Relaxed point defects in VBO4 (I41/amd)

Each is one defect in a periodic cell, named by the atoms that it adds and removes. Nearby atoms may have rearranged, and its site needn't be the most stable one. Unless it was free, the lattice is the bulk crystal's, which may come from another functional.

One V vacancy (B16O64V15, net moment 1 μB), relaxed in r2SCAN:
95
Lattice="5.968 -5.968 5.3353 5.968 5.968 5.3353 -5.968 5.968 5.3353" pbc="T T T"
O -0.012 0.321 1.077
B -0.02 1.455 2.008
O -1.097 1.458 2.988
O 1.065 1.476 2.981
V 2.985 1.494 3.335
O 2.95 -2.588 3.681
O 2.967 -0.427 3.689
O -3.006 3.379 3.715
O 2.999 3.391 3.71
O -0.027 3.397 4.293
B 2.947 -1.511 4.661
V -0.012 1.457 4.66
B -3.007 4.473 4.669
B 2.981 4.473 4.664
O 1.89 1.492 5.02
O 4.053 1.526 5.022
O 1.813 -1.503 5.592
O 3.965 -1.535 5.633
O -1.91 4.48 5.645
O 1.894 4.474 5.638
O 4.056 4.464 5.642
O -4.069 4.46 5.655
O 5.947 0.027 5.756
B 2.978 1.502 5.995
V -0.004 4.473 6.002
V 5.964 4.525 5.989
O -0.016 0.407 6.349
O 5.925 -3.495 6.371
O 5.954 2.523 6.381
O 0.004 2.567 6.36
O -0.003 6.37 6.367
O 2.972 0.42 6.95
O 2.961 2.578 6.97
O -2.985 6.366 6.985
O 2.969 6.358 6.979
V 3.084 -1.502 7.219
B -0.003 1.469 7.336
V -3.02 4.465 7.345
V 2.987 4.462 7.303
B -0.004 7.457 7.34
O 7.25 -1.535 7.543
B 5.953 1.84 7.549
O -1.08 4.45 7.711
O 4.873 4.448 7.701
O 7.034 4.448 7.702
O 1.076 4.467 7.703
O 4.793 -1.468 7.784
O -1.098 1.471 8.29
O 1.095 1.466 8.285
O 4.869 1.488 8.292
O 7.037 1.475 8.285
O -1.086 7.476 8.294
O 1.08 7.463 8.294
B 0.002 4.091 8.497
V 2.903 1.412 8.67
V 9.012 1.475 8.662
B 5.96 4.469 8.67
V 2.966 7.52 8.678
B 5.583 -1.489 8.843
O 8.954 -0.411 9.046
O 2.98 3.377 9.048
O 2.958 -0.397 9.055
O 2.967 5.546 9.055
O 5.958 -0.415 9.637
O 0.023 3.301 9.556
O 5.939 3.381 9.638
O 5.94 5.542 9.638
O 0.027 9.422 9.632
B 3.331 4.462 9.791
O -0.043 5.758 9.796
V 5.953 1.496 10.037
V -0.002 7.585 9.968
V -0.011 1.592 10.121
O 1.911 1.481 10.39
O 4.069 1.469 10.37
O 7.85 1.478 10.36
O 10.005 1.466 10.37
O 1.899 7.472 10.369
O 4.061 7.465 10.367
O 4.015 4.463 10.959
B 2.994 1.486 11.345
B 8.931 1.472 11.338
B 2.981 7.458 11.338
V 6.017 4.473 11.351
O 1.519 4.455 11.584
O 5.955 2.565 11.698
O 8.925 2.546 12.306
O 3.017 2.562 12.318
O 2.995 6.375 12.307
O 2.989 8.538 12.309
V 3.108 4.475 12.707
O 4.946 4.503 13.043
O 7.095 4.501 13.02
B 6.035 4.544 14.005
O 5.992 5.604 14.991
